Relaxed structures from a DFT study of an O vacancy near the interface of amorphous HfO2 on amorphous InGaZnO4

They can include metastable forms and reference structures, such as a clean host or a free molecule. Learned potentials proposed many of the starting structures, and made any amorphous part.

A periodic cell (Ga20Hf40In20O159Zn20), relaxed in r2SCAN:
259
Lattice="11 0 0 0 11 0 0 0 26.3517" pbc="T T T"
O 7.857 1.276 0.004
Zn 6.339 4.916 0.134
O 6.062 8.378 0.097
In 1.733 9.26 0.254
O 5.134 0.079 0.389
O 4.395 5.555 0.398
O 3.463 8.195 0.608
Ga 0.738 4.322 0.701
O 10.337 5.588 0.914
Zn 5.245 1.996 0.993
In 9.612 2.049 1.018
O 0.243 7.903 1.091
O 7.629 9.883 1.452
Zn 6.966 7.486 1.629
O 7.175 5.385 1.735
In 4.842 9.559 1.795
O 0.724 10.259 1.811
In 1.854 1.011 1.937
O 0.628 2.767 1.871
O 1.827 5.305 1.939
In 9.68 9.543 1.896
O 3.619 2.145 2.116
Zn 7.284 0.637 2.168
In 3.649 6.552 2.198
O 8.786 7.479 2.225
O 6.578 2.409 2.338
Ga 8.976 5.499 2.291
Ga 0.673 6.729 2.473
O 9.279 0.741 2.672
O 9.209 3.631 2.685
O 5.353 7.739 2.761
O 3.187 10.425 2.776
Zn 2.998 3.761 2.901
Zn 6.244 4.148 3.08
O 2.015 7.804 3.075
O 4.517 4.896 3.425
O 5.829 10.826 3.382
O 10.448 5.936 3.635
Ga 1.614 9.579 3.586
Zn 4.222 0.925 3.689
In 0.112 3.827 3.799
O 10.381 9.239 3.925
Zn 8.26 2.477 4.045
O 1.212 0.596 4.071
O 7.689 5.986 4.487
In 10.197 0.312 4.649
O 2.003 3.971 4.551
In 9.141 7.597 4.559
In 5.769 7.21 4.768
O 7.306 8.664 4.934
Ga 6.813 10.389 4.861
O 6.758 3.32 5.011
O 3.651 6.794 4.959
O 8.159 0.693 5.23
O 10.165 2.624 5.197
O 3.726 1.717 5.355
O 2.088 9.424 5.422
In 3.667 4.773 5.575
Ga 7.285 4.853 5.9
In 2.026 0.62 6.099
Zn 5.38 2.199 6.096
Ga 3.001 7.997 6.144
O 5.96 0.099 6.34
O 5.664 5.642 6.318
O 9.922 7.536 6.508
O 10.982 10.73 6.526
O 4.771 8.469 6.702
Zn 0.401 8.799 6.835
Ga 10.621 3.067 6.958
Ga 7.717 0.984 7.108
O 0.085 4.783 7.418
O 8.348 4.906 7.402
O 1.835 7.456 7.444
Ga 4.872 10.136 7.487
O 0.985 1.932 7.623
O 3.28 4.493 7.609
Ga 9.771 6.109 7.613
O 6.447 2.267 7.704
O 3.136 10.72 7.72
O 9.178 2.178 7.776
Zn 5.566 6.975 7.75
Zn 1.748 5.617 8.105
O 8.464 10.595 8.064
In 10.391 0.418 8.479
O 7.214 7.273 8.71
In 7.786 3.485 8.932
O 0.584 9.556 8.873
O 5.745 10.408 9.064
Zn 2.018 2.281 9.18
Ga 4.2 4.529 9.286
O 4.518 6.445 9.279
In 7.575 9.198 9.281
Ga 2.373 9.999 9.271
Zn 5.493 1.391 9.443
O 10.276 6.679 9.354
O 3.927 2.663 9.574
O 3.646 8.902 10.004
O 6.085 4.474 10.053
O 2.408 5.395 10.141
Ga 10.902 8.337 10.099
O 2.159 0.464 10.317
O 7.163 1.973 10.285
O 10.057 0.956 10.46
O 9.029 3.973 10.587
In 6.34 6.59 10.563
Ga 3.159 7.143 10.551
O 9.28 9.038 10.644
Ga 9.64 5.693 10.792
O 1.328 2.745 10.979
O 1.402 7.908 11.1
O 6.495 8.773 11.129
Ga 4.921 9.844 11.096
O 5.093 0.666 11.34
In 8.243 0.605 11.36
Zn 0.631 0.611 11.564
In 3.402 1.816 11.585
Ga 1.713 4.401 11.649
O 8.189 6.42 11.648
Zn 6.731 3.316 11.714
O 0.004 5.208 11.93
O 4.555 6.744 11.909
O 3.505 3.896 12.156
In 9.851 3.195 12.409
In 8.571 8.432 12.572
O 0.317 9.975 12.611
O 4.207 9.4 12.769
O 7.914 2.148 12.91
Ga 4.47 5.209 12.885
Ga 1.061 8.336 12.971
O 8.146 10.504 13.096
O 10.78 1.566 13.245
O 6.195 4.513 13.176
O 2.683 1.018 13.367
O 10.399 7.486 13.375
Zn 5.498 8.203 13.421
O 2.012 6.696 13.47
O 1.213 3.929 13.608
Zn 7.775 5.782 13.686
O 7.201 7.608 13.86
Zn 10.22 10.727 13.941
O 9.394 4.578 13.993
Hf 0.225 5.717 14.114
Zn 3.298 10.31 14.15
Hf 1.436 2.129 14.449
Hf 7.461 0.988 14.652
O 4.254 5.5 14.722
O 1.857 8.855 14.762
O 5.688 2.27 15.08
Hf 2.992 7.112 15.263
O 4.704 8.202 15.287
Hf 5.69 4.248 15.382
O 9 10.907 15.463
O 0.69 0.333 15.572
O 7.35 5.236 15.695
O 6.106 10.85 15.722
O 8.467 2.373 15.77
O 2.899 2.617 15.846
O 0.13 2.816 15.947
O 1.655 5.631 15.853
O 10.209 6.039 15.909
O 3.4 10.706 16.071
Hf 9.197 4.294 16.183
Hf 4.529 1.279 16.502
Hf 10.047 1.184 16.623
Hf 5.804 9.063 16.72
Hf 1.316 9.727 16.681
O 7.506 8.125 16.894
O 2.404 7.841 17.139
O 10.805 8.284 17.129
O 5.395 4.302 17.331
Hf 1.763 3.371 17.446
Hf 0.602 6.424 17.435
O 10.873 4.353 17.659
O 5.08 7.417 17.882
O 10.431 10.617 17.894
O 5.847 1.478 18.035
O 8.306 4.639 17.961
Hf 6.732 6.125 18.102
Hf 9.031 8.801 18.098
O 3.476 2.298 18.256
O 2.236 10.256 18.338
O 9.346 2.019 18.379
O 5.093 9.926 18.519
O 1.039 1.958 18.605
O 2.116 5.151 18.552
O 7.948 10.436 18.611
Hf 3.537 8.498 18.969
Hf 5.22 3.241 19.126
O 8.119 7.205 19.133
Hf 9.786 3.854 19.31
O 10.593 6.111 19.326
Hf 2.557 0.856 19.617
Hf 6.273 0.253 19.733
Hf 9.587 0.463 19.672
O 5.824 5.335 19.678
O 1.657 7.766 19.669
O 9.963 8.857 19.981
O 6.841 2.537 20.145
O 4.545 1.27 20.359
Hf 1.397 5.755 20.362
O 8.583 4.834 20.541
O 0.432 0.211 20.623
O 4.254 7.609 20.628
O 2.958 9.931 20.591
O 0.436 4.008 20.692
O 4.149 3.838 20.756
Hf 9.268 6.779 20.846
O 9.549 2.304 20.924
O 8.057 0.187 20.972
Hf 0.795 9.128 20.992
O 2.269 1.981 21.336
O 5.947 9.921 21.446
Hf 4.71 5.725 21.54
Hf 7.589 3.486 21.733
O 0.199 7.046 21.748
Hf 0.384 2.21 21.816
O 7.844 7.821 21.82
O 2.577 5.948 21.968
Hf 4.164 9.217 22.202
Hf 4.107 2.318 22.271
O 6.547 5.153 22.272
Hf 7.852 9.754 22.4
O 2.058 8.737 22.588
O 10.024 9.54 22.556
O 3.948 0.226 22.827
O 6.133 2.33 22.761
O 9.074 5.728 22.762
O 5.08 7.357 23.044
O 4.163 4.269 23.167
O 0.554 0.822 23.436
Hf 1.565 7.006 23.413
O 0.395 3.398 23.455
Hf 7.301 6.655 23.523
O 8.454 3.14 23.653
O 8.461 0.051 24.039
O 7.267 8.67 24.134
Hf 9.848 4.571 24.215
O 3.266 2.159 24.331
Hf 10.37 10.371 24.357
O 6.059 0.217 24.491
O 3.945 9.219 24.454
Hf 7.085 1.918 24.58
O 0.196 6.066 24.635
O 2.982 6.276 24.673
Hf 4.028 0.194 24.845
O 5.955 5.883 24.867
O 0.591 8.632 24.877
Hf 1.091 2.022 25.007
Hf 3.834 4.299 25.087
O 8.588 6.089 25.202
Hf 4.608 7.408 25.241
O 5.657 3.115 25.673
Hf 7.257 9.986 25.767
O 10.733 0.779 25.907
O 10.446 3.363 25.861
O 2.047 3.72 25.886
Hf 10.131 7.264 25.897
O 9.268 9.189 25.881
O 2.301 0.357 26.033

A periodic cell (Ga20Hf40In20O159Zn20), relaxed in r2SCAN:
259
Lattice="11 0 0 0 11 0 0 0 26.3517" pbc="T T T"
O 7.901 1.202 0.04
O 6.067 8.437 0.112
In 1.734 9.345 0.253
O 5.208 0.087 0.455
O 4.331 5.723 0.458
Ga 0.826 4.354 0.689
O 3.448 8.291 0.67
O 10.38 5.631 0.885
Zn 5.195 2 0.999
In 9.636 2.099 0.966
O 0.203 7.99 1.144
O 7.248 5.413 1.474
Zn 6.958 7.416 1.502
O 7.661 9.87 1.489
In 4.88 9.573 1.823
In 1.887 1.051 1.914
O 0.684 2.823 1.938
In 9.685 9.542 1.885
O 0.734 10.315 1.866
O 1.818 5.353 1.987
Zn 7.263 0.651 2.07
O 3.635 2.177 2.201
Ga 8.988 5.527 2.237
In 3.61 6.637 2.213
O 8.738 7.466 2.313
O 6.537 2.443 2.4
Ga 0.645 6.774 2.478
Zn 6.113 4.3 2.557
O 9.23 0.892 2.7
O 9.21 3.688 2.67
O 5.379 7.73 2.756
O 3.219 10.457 2.824
Zn 2.967 3.822 2.876
O 1.981 7.838 3.129
O 4.545 4.908 3.424
O 5.862 10.862 3.402
O 10.456 5.948 3.646
Ga 1.631 9.636 3.582
Zn 4.249 0.955 3.72
Zn 8.081 2.511 3.84
In 0.098 3.853 3.793
O 10.306 9.297 3.94
O 1.226 0.621 4.102
O 7.671 5.941 4.489
In 9.104 7.6 4.529
In 10.186 0.39 4.619
O 2.005 4.007 4.559
In 5.789 7.135 4.719
O 3.667 6.796 4.939
Ga 6.831 10.358 4.861
O 7.264 8.62 4.998
O 10.227 2.634 5.209
O 6.84 3.165 5.18
O 8.174 0.624 5.263
O 3.735 1.748 5.398
O 2.079 9.434 5.433
In 3.665 4.777 5.552
Ga 7.276 4.783 5.875
In 2.023 0.624 6.102
Zn 5.419 2.132 6.115
Ga 2.997 7.995 6.118
O 5.951 0.066 6.337
O 5.647 5.584 6.301
O 9.906 7.519 6.48
O 10.973 10.74 6.511
O 4.742 8.446 6.727
Zn 0.385 8.797 6.776
Ga 10.63 3.059 6.957
Ga 7.732 0.972 7.092
O 0.07 4.774 7.434
O 8.329 4.898 7.399
O 1.81 7.428 7.389
Ga 4.866 10.114 7.488
O 0.995 1.927 7.622
O 3.282 4.488 7.577
Ga 9.751 6.101 7.595
Zn 5.562 6.942 7.719
O 3.136 10.723 7.718
O 6.443 2.199 7.766
O 9.185 2.167 7.769
Zn 1.743 5.609 8.089
O 8.453 10.596 8.093
In 10.395 0.394 8.454
O 7.195 7.26 8.69
O 0.586 9.535 8.845
In 7.791 3.457 8.93
O 5.736 10.383 9.063
Zn 2.019 2.27 9.178
Ga 4.199 4.52 9.265
O 4.509 6.427 9.254
O 10.251 6.681 9.334
In 7.557 9.18 9.27
Ga 2.367 9.993 9.264
Zn 5.505 1.374 9.456
O 3.926 2.667 9.562
O 6.095 4.464 10.011
O 3.633 8.89 9.995
O 2.391 5.388 10.105
Ga 10.891 8.334 10.082
O 2.151 0.461 10.299
O 7.178 1.956 10.311
O 10.093 0.931 10.424
Ga 3.148 7.129 10.536
O 9.035 3.961 10.577
In 6.325 6.579 10.553
O 9.268 9.036 10.618
Ga 9.631 5.687 10.778
O 1.332 2.749 10.96
O 1.389 7.898 11.077
O 6.485 8.757 11.104
Ga 4.914 9.828 11.095
O 5.057 0.655 11.315
In 8.313 0.634 11.378
Zn 0.648 0.606 11.572
In 3.391 1.828 11.582
Ga 1.703 4.406 11.639
O 8.179 6.42 11.621
Zn 6.75 3.317 11.717
O 0.002 5.216 11.908
O 4.537 6.734 11.874
O 3.492 3.91 12.141
In 9.873 3.219 12.435
In 8.572 8.432 12.561
O 0.285 9.951 12.577
O 4.215 9.4 12.776
O 7.939 2.158 12.908
Ga 4.458 5.22 12.887
Ga 1.057 8.325 12.964
O 6.18 4.515 13.141
O 8.091 10.492 13.051
O 10.784 1.552 13.209
O 2.656 1.008 13.341
O 2.011 6.694 13.449
O 10.389 7.481 13.359
Zn 5.508 8.236 13.47
O 1.182 3.915 13.589
Zn 7.759 5.771 13.691
O 7.204 7.602 13.841
O 9.393 4.591 13.979
Zn 10.271 10.715 13.965
Hf 0.223 5.721 14.123
Zn 3.29 10.312 14.161
Hf 1.438 2.123 14.466
Hf 7.441 0.976 14.643
O 4.255 5.517 14.715
O 1.848 8.857 14.745
O 5.669 2.264 15.074
Hf 2.984 7.133 15.268
O 4.704 8.215 15.312
Hf 5.668 4.241 15.402
O 8.989 10.894 15.416
O 0.68 0.321 15.537
O 8.447 2.361 15.743
O 7.345 5.199 15.655
O 6.102 10.841 15.729
O 2.89 2.625 15.844
O 1.644 5.652 15.831
O 0.109 2.804 15.932
O 10.196 6.027 15.902
O 3.375 10.727 16.067
Hf 9.185 4.281 16.188
Hf 4.53 1.274 16.525
Hf 10.023 1.173 16.599
Hf 1.305 9.732 16.714
Hf 5.818 9.055 16.765
O 7.509 8.094 16.919
O 2.394 7.853 17.138
O 10.796 8.273 17.132
O 5.387 4.287 17.339
Hf 0.591 6.418 17.439
Hf 1.761 3.363 17.47
O 10.874 4.348 17.648
O 5.077 7.414 17.905
O 10.46 10.613 17.855
O 5.85 1.478 18.044
O 8.298 4.643 17.95
Hf 9.032 8.782 18.134
Hf 6.725 6.121 18.155
O 9.334 2.011 18.326
O 3.469 2.291 18.263
O 2.244 10.263 18.35
O 2.104 5.155 18.549
O 5.098 9.929 18.53
O 1.027 1.967 18.627
O 7.959 10.432 18.591
Hf 3.537 8.505 19.014
Hf 5.214 3.225 19.16
O 8.099 7.206 19.186
Hf 9.802 3.829 19.306
O 10.579 6.126 19.314
Hf 9.63 0.462 19.658
Hf 2.557 0.851 19.664
O 5.816 5.31 19.698
O 1.656 7.779 19.688
Hf 6.295 0.256 19.759
O 9.963 8.889 19.988
O 6.843 2.526 20.17
O 4.552 1.284 20.369
Hf 1.382 5.775 20.37
O 8.599 4.817 20.532
O 0.47 0.19 20.615
O 2.987 9.938 20.613
O 0.425 4.033 20.699
O 4.258 7.603 20.66
O 9.623 2.264 20.821
O 4.142 3.838 20.79
Hf 9.254 6.734 20.891
O 8.093 0.188 20.955
Hf 0.778 9.133 21.038
O 2.259 1.995 21.36
O 5.978 9.92 21.443
Hf 4.679 5.715 21.588
Hf 7.576 3.518 21.756
O 0.166 7.025 21.75
Hf 0.373 2.246 21.852
O 7.888 7.831 21.866
O 2.554 5.93 21.98
Hf 4.182 9.228 22.249
Hf 4.101 2.344 22.317
O 6.519 5.181 22.279
Hf 7.889 9.778 22.411
O 2.077 8.705 22.597
O 10.078 9.541 22.57
O 4.034 0.227 22.829
O 6.141 2.42 22.837
O 8.967 5.644 22.829
O 5.096 7.367 23.086
O 4.157 4.291 23.234
O 0.571 0.837 23.439
O 8.648 2.925 23.421
Hf 1.558 6.973 23.439
O 0.381 3.416 23.492
Hf 7.217 6.715 23.552
O 8.503 0.058 24.04
O 7.209 8.757 24.122
O 3.175 2.089 24.247
Hf 9.71 4.504 24.3
Hf 10.393 10.418 24.369
O 3.978 9.27 24.499
O 6.112 0.326 24.554
Hf 7.172 2.065 24.622
O 0.135 6.039 24.599
O 2.976 6.362 24.693
Hf 4.105 0.249 24.856
O 5.918 5.834 24.941
O 0.633 8.648 24.895
Hf 1.17 2.084 24.978
Hf 4.016 4.387 25.206
O 8.53 6.424 25.22
Hf 4.605 7.424 25.329
O 5.465 2.949 25.671
Hf 7.284 10.054 25.765
O 10.819 0.801 25.931
O 10.615 3.368 25.902
Hf 10.193 7.312 25.861
O 9.309 9.256 25.9
O 2.207 3.721 25.969
Zn 7.341 4.676 25.962
O 2.394 0.396 26.128

A periodic cell (Ga20Hf40In20O159Zn20, charge +2), relaxed in r2SCAN:
259
Lattice="11 0 0 0 11 0 0 0 26.3517" pbc="T T T"
O 7.861 1.293 0.047
Zn 6.356 4.937 0.139
O 6.058 8.382 0.125
In 1.731 9.276 0.249
O 5.159 0.094 0.424
O 4.41 5.558 0.436
O 3.454 8.204 0.627
Ga 0.754 4.331 0.698
O 10.373 5.619 0.949
Zn 5.266 2.017 0.997
In 9.641 2.048 1.012
O 0.208 7.945 1.109
O 7.662 9.859 1.465
Zn 6.973 7.499 1.643
O 7.178 5.382 1.759
In 4.836 9.555 1.792
O 0.738 10.276 1.837
In 1.882 1.018 1.918
O 0.654 2.78 1.895
In 9.699 9.537 1.895
O 1.836 5.309 1.955
Zn 7.276 0.626 2.11
O 3.638 2.157 2.132
In 3.641 6.567 2.2
Ga 8.983 5.5 2.294
O 8.774 7.467 2.296
O 6.573 2.398 2.412
Ga 0.652 6.728 2.457
O 9.269 0.778 2.688
O 9.216 3.638 2.688
O 5.35 7.736 2.776
O 3.199 10.437 2.792
Zn 2.985 3.772 2.884
Zn 6.231 4.168 3.084
O 1.992 7.805 3.076
O 5.843 10.821 3.377
O 4.506 4.885 3.472
Ga 1.622 9.589 3.574
Zn 4.249 0.937 3.682
O 10.455 5.925 3.653
In 0.108 3.828 3.796
O 10.361 9.262 3.937
Zn 8.201 2.447 3.967
O 1.225 0.623 4.08
O 1.999 3.973 4.55
O 7.673 5.99 4.526
In 10.206 0.341 4.637
In 9.133 7.599 4.554
In 5.774 7.212 4.773
Ga 6.827 10.388 4.849
O 3.655 6.827 4.938
O 6.76 3.313 5.029
O 7.3 8.662 4.953
O 8.166 0.692 5.229
O 10.18 2.628 5.198
O 3.748 1.735 5.351
O 2.092 9.442 5.41
In 3.627 4.822 5.56
Ga 7.266 4.844 5.92
In 2.038 0.624 6.085
Zn 5.408 2.167 6.092
Ga 3.001 8.018 6.131
O 5.966 0.097 6.325
O 5.637 5.632 6.315
O 9.916 7.524 6.497
O 10.985 10.731 6.51
O 4.772 8.469 6.694
Zn 0.393 8.794 6.815
Ga 10.63 3.059 6.953
Ga 7.731 0.976 7.104
O 0.081 4.775 7.414
O 8.345 4.895 7.405
O 1.826 7.44 7.401
Ga 4.879 10.136 7.478
O 1.004 1.929 7.595
O 3.278 4.498 7.575
Ga 9.768 6.102 7.607
O 6.468 2.261 7.696
Zn 5.555 6.973 7.747
O 3.141 10.714 7.698
O 9.192 2.166 7.769
O 8.47 10.582 8.049
Zn 1.742 5.617 8.113
In 10.401 0.396 8.456
O 7.204 7.272 8.69
O 0.592 9.539 8.842
In 7.803 3.467 8.939
O 5.76 10.418 9.038
Zn 2.019 2.274 9.165
Ga 4.202 4.527 9.269
O 4.513 6.431 9.264
O 10.271 6.68 9.339
In 7.569 9.194 9.268
Ga 2.376 9.996 9.258
Zn 5.499 1.392 9.449
O 3.933 2.67 9.54
O 6.102 4.469 10.018
O 3.654 8.899 9.975
O 2.393 5.401 10.105
Ga 10.9 8.342 10.089
O 2.149 0.468 10.283
O 7.179 1.952 10.284
O 10.091 0.937 10.419
Ga 3.157 7.143 10.542
O 9.032 3.972 10.587
In 6.337 6.59 10.558
O 9.277 9.045 10.613
Ga 9.636 5.697 10.786
O 1.343 2.754 10.95
O 1.405 7.918 11.077
O 6.491 8.78 11.097
Ga 4.916 9.841 11.095
O 5.06 0.667 11.307
In 8.311 0.646 11.378
Zn 0.648 0.611 11.567
In 3.389 1.833 11.573
Ga 1.709 4.41 11.635
O 8.186 6.436 11.624
Zn 6.756 3.331 11.71
O 0.005 5.217 11.912
O 4.551 6.746 11.88
O 3.506 3.918 12.12
In 9.87 3.231 12.442
In 8.585 8.447 12.561
O 0.288 9.963 12.581
O 4.207 9.401 12.762
O 7.934 2.172 12.902
Ga 4.469 5.221 12.88
Ga 1.063 8.339 12.963
O 8.124 10.511 13.062
O 10.781 1.563 13.21
O 6.197 4.53 13.151
O 2.657 1.014 13.335
O 2.016 6.701 13.447
O 10.397 7.487 13.354
Zn 5.507 8.232 13.441
O 1.194 3.923 13.587
Zn 7.77 5.798 13.697
O 7.209 7.625 13.839
O 9.393 4.605 13.99
Zn 10.255 10.728 13.959
Hf 0.231 5.73 14.117
Zn 3.296 10.32 14.146
Hf 1.437 2.128 14.454
Hf 7.455 0.996 14.647
O 4.258 5.513 14.709
O 1.855 8.863 14.744
O 5.685 2.279 15.071
Hf 2.996 7.129 15.254
O 4.71 8.217 15.29
Hf 5.687 4.257 15.385
O 8.995 10.912 15.439
O 0.677 0.331 15.55
O 7.351 5.239 15.686
O 6.107 10.858 15.719
O 8.459 2.379 15.764
O 2.895 2.623 15.836
O 1.655 5.65 15.835
O 0.122 2.814 15.939
O 10.211 6.045 15.906
O 3.386 10.725 16.06
Hf 9.197 4.301 16.188
Hf 4.534 1.282 16.502
Hf 10.034 1.187 16.617
Hf 5.818 9.068 16.729
Hf 1.319 9.735 16.685
O 7.516 8.122 16.897
O 2.41 7.854 17.128
O 10.812 8.287 17.131
O 5.396 4.309 17.329
Hf 1.766 3.371 17.45
Hf 0.608 6.428 17.431
O 10.878 4.357 17.654
O 5.087 7.425 17.883
O 10.441 10.624 17.885
O 5.856 1.485 18.035
O 8.31 4.649 17.964
Hf 6.74 6.134 18.11
Hf 9.04 8.803 18.103
O 3.482 2.3 18.25
O 2.241 10.26 18.34
O 9.351 2.026 18.376
O 2.121 5.153 18.545
O 5.098 9.936 18.517
O 1.046 1.967 18.618
O 7.958 10.441 18.608
Hf 3.548 8.501 18.969
Hf 5.225 3.245 19.125
O 8.125 7.213 19.144
Hf 9.794 3.862 19.312
O 10.602 6.111 19.329
Hf 2.566 0.861 19.619
Hf 6.282 0.259 19.73
Hf 9.597 0.47 19.67
O 5.831 5.338 19.683
O 1.671 7.767 19.667
O 9.977 8.86 19.987
O 6.843 2.538 20.153
O 4.552 1.275 20.362
Hf 1.407 5.754 20.358
O 0.437 0.215 20.631
O 8.597 4.84 20.556
O 4.267 7.615 20.634
O 2.964 9.933 20.595
O 0.446 4.009 20.699
O 4.159 3.84 20.761
Hf 9.277 6.791 20.85
O 9.554 2.308 20.924
O 8.068 0.185 20.974
Hf 0.814 9.128 20.986
O 2.279 1.981 21.346
Hf 4.723 5.727 21.537
O 5.953 9.93 21.453
Hf 7.598 3.485 21.731
Hf 0.392 2.211 21.812
O 0.213 7.051 21.751
O 7.846 7.828 21.832
O 2.59 5.945 21.968
Hf 4.171 9.22 22.201
Hf 4.117 2.32 22.27
O 6.557 5.156 22.28
Hf 7.85 9.762 22.402
O 2.069 8.737 22.594
O 10.014 9.543 22.575
O 3.959 0.23 22.84
O 6.147 2.328 22.785
O 9.085 5.75 22.779
O 5.083 7.365 23.057
O 4.174 4.267 23.176
O 0.566 0.824 23.447
Hf 1.586 7 23.402
O 0.405 3.397 23.466
Hf 7.304 6.658 23.524
O 8.472 3.145 23.659
O 8.461 0.075 24.059
Hf 9.861 4.577 24.208
O 7.264 8.674 24.151
O 3.271 2.162 24.347
Hf 10.377 10.382 24.352
O 6.067 0.218 24.519
O 3.945 9.228 24.476
Hf 7.112 1.913 24.579
O 0.216 6.068 24.643
O 2.995 6.275 24.692
Hf 4.043 0.202 24.851
O 5.953 5.884 24.878
O 0.602 8.646 24.886
Hf 1.111 2.038 25.001
Hf 3.857 4.302 25.093
O 8.601 6.095 25.226
Hf 4.609 7.415 25.24
O 5.676 3.122 25.701
Hf 7.267 9.975 25.769
O 10.759 0.795 25.927
O 10.459 3.389 25.884
O 2.07 3.72 25.908
Hf 10.147 7.274 25.879
O 9.277 9.196 25.883
O 2.325 0.361 26.072
